Relaxed point defects in Cu3LaS3 (Pnma)

Each is one defect in a periodic cell, named by the atoms that it adds and removes. Nearby atoms may have rearranged, and its site needn't be the most stable one. Unless it was free, the lattice is the bulk crystal's, which may come from another functional.

One Cu vacancy (Cu23La8S24, charge -1), loosely relaxed in r2SCAN:
55
Lattice="7.613 0 6.6431 -7.613 0 6.6431 0 -9.8988 6.6431" pbc="T T T"
Cu -0.708 -0.432 1.675
La 1.23 -2.448 3.722
S -1.242 -4.312 4.325
S -1.22 -0.681 4.388
Cu 0.732 -5.404 4.895
S 2.56 -4.283 5.613
S -5.04 -0.681 5.609
S 2.557 -0.634 5.62
S 0.118 -7.439 5.656
La -2.571 -2.507 6.245
La 5.042 -2.483 6.24
Cu -5.577 -2.499 6.975
Cu 2.029 -2.462 6.967
S -2.548 -5.597 7.675
S -0.121 -2.43 7.658
Cu -4.519 -4.518 8.241
Cu -4.58 -0.419 8.229
Cu 3.069 -0.408 8.209
Cu -0.7 -4.494 8.326
Cu 3.063 -4.5 8.251
Cu -0.754 -0.402 8.397
S -3.93 -2.456 8.94
S 3.693 -2.455 8.933
S 1.201 -9.265 8.982
S 1.216 -5.56 8.984
La -1.108 -7.412 9.58
Cu -1.775 -2.478 9.625
Cu 5.844 -2.433 9.628
Cu -5.833 -7.448 10.307
La 1.231 -2.516 10.358
S -3.678 -7.441 11.004
S 3.921 -7.44 11.024
S -1.241 -4.276 11.011
S -1.234 -0.65 10.977
Cu 0.826 -9.371 11.376
Cu 0.814 -5.479 11.374
Cu -3.057 -9.482 11.727
Cu 4.541 -9.495 11.714
Cu -3.078 -5.391 11.709
Cu 4.525 -5.38 11.698
S 0.089 -7.427 12.235
S 2.55 -4.33 12.274
Cu 5.533 -7.425 12.904
Cu -2.025 -7.417 12.977
La 2.528 -7.411 13.623
La -5.053 -7.405 13.786
S -2.603 -9.239 14.326
S 5.051 -9.243 14.326
S -2.589 -5.596 14.321
S -0.117 -2.5 14.303
Cu -0.75 -4.52 15.06
S 1.23 -9.241 15.588
S 1.243 -5.602 15.601
La -1.273 -7.417 16.252
Cu 0.741 -9.477 18.183
